Relaxed structures: Ti2Mo2Ru

In Ti2Mo2Ru, every Mo atom was replaced by Nb, Ta or W. Each began in the structure of Ti2Mo2Ru, and the atoms and the lattice relaxed within its symmetry.

Ti2Nb2Ru (I4/mmm), relaxed in PBEsol (our DFT code):
{"group": "I4/mmm", "cell": {"a": 3.138, "c": 16.061}, "sites": [["Nb", "4e", 0, 0, 0.1996], ["Ru", "2a", 0, 0, 0], ["Ti", "4e", 0, 0, 0.4075]]}

Ti2Nb2Ru (I4/mmm), relaxed in mBEEF (VASP):
{"group": "I4/mmm", "cell": {"a": 3.15, "c": 16.098}, "sites": [["Nb", "4e", 0, 0, 0.2005], ["Ru", "2a", 0, 0, 0], ["Ti", "4e", 0, 0, 0.4077]]}

Ti2Nb2Ru (I4/mmm), relaxed in HSE06 (our DFT code):
{"group": "I4/mmm", "cell": {"a": 3.131, "c": 16.446}, "sites": [["Nb", "4e", 0, 0, 0.1988], ["Ru", "2a", 0, 0, 0], ["Ti", "4e", 0, 0, 0.4093]]}

Ti2Ta2Ru (I4/mmm), relaxed in PBEsol (our DFT code):
{"group": "I4/mmm", "cell": {"a": 3.124, "c": 16.318}, "sites": [["Ru", "2a", 0, 0, 0], ["Ta", "4e", 0, 0, 0.1977], ["Ti", "4e", 0, 0, 0.4087]]}

Ti2Ta2Ru (I4/mmm), relaxed in mBEEF (VASP):
{"group": "I4/mmm", "cell": {"a": 3.142, "c": 16.102}, "sites": [["Ru", "2a", 0, 0, 0], ["Ta", "4e", 0, 0, 0.2004], ["Ti", "4e", 0, 0, 0.4075]]}

Ti2Ta2Ru (I4/mmm), relaxed in HSE06 (our DFT code):
{"group": "I4/mmm", "cell": {"a": 3.068, "c": 17.454}, "sites": [["Ru", "2a", 0, 0, 0], ["Ta", "4e", 0, 0, 0.1934], ["Ti", "4e", 0, 0, 0.4136]]}

Ti2W2Ru (I4/mmm), relaxed in PBEsol (our DFT code):
{"group": "I4/mmm", "cell": {"a": 3.099, "c": 15.62}, "sites": [["Ru", "2a", 0, 0, 0], ["Ti", "4e", 0, 0, 0.4039], ["W", "4e", 0, 0, 0.2019]]}

Ti2W2Ru (I4/mmm), relaxed in mBEEF (VASP):
{"group": "I4/mmm", "cell": {"a": 3.098, "c": 15.63}, "sites": [["Ru", "2a", 0, 0, 0], ["Ti", "4e", 0, 0, 0.4033], ["W", "4e", 0, 0, 0.2029]]}

Ti2W2Ru (I4/mmm), relaxed in HSE06 (our DFT code):
{"group": "I4/mmm", "cell": {"a": 3.108, "c": 15.713}, "sites": [["Ru", "2a", 0, 0, 0], ["Ti", "4e", 0, 0, 0.4042], ["W", "4e", 0, 0, 0.2025]]}

Ti2Ta2Ru (I4/mmm), held on the lattice of Ti2Mo2Ru, relaxed in r2SCAN (our DFT code):
{"group": "I4/mmm", "cell": {"a": 3.106, "c": 15.71}, "sites": [["Ru", "2a", 0, 0, 0], ["Ta", "4e", 0, 0, 0.1982], ["Ti", "4e", 0, 0, 0.4077]]}

Ti2Ta2Ru (I4/mmm), held on the lattice of Ti2Mo2Ru, relaxed in PBEsol (our DFT code):
{"group": "I4/mmm", "cell": {"a": 3.086, "c": 15.578}, "sites": [["Ru", "2a", 0, 0, 0], ["Ta", "4e", 0, 0, 0.1981], ["Ti", "4e", 0, 0, 0.4073]]}

Ti2Ta2Ru (I4/mmm), held on the lattice of Ti2Mo2Ru, relaxed in mBEEF (VASP):
{"group": "I4/mmm", "cell": {"a": 3.094, "c": 15.643}, "sites": [["Ru", "2a", 0, 0, 0], ["Ta", "4e", 0, 0, 0.2], ["Ti", "4e", 0, 0, 0.4066]]}

Ti2Ta2Ru (I4/mmm), held on the lattice of Ti2Mo2Ru, relaxed in HSE06 (our DFT code):
{"group": "I4/mmm", "cell": {"a": 3.092, "c": 15.673}, "sites": [["Ru", "2a", 0, 0, 0], ["Ta", "4e", 0, 0, 0.1981], ["Ti", "4e", 0, 0, 0.4083]]}
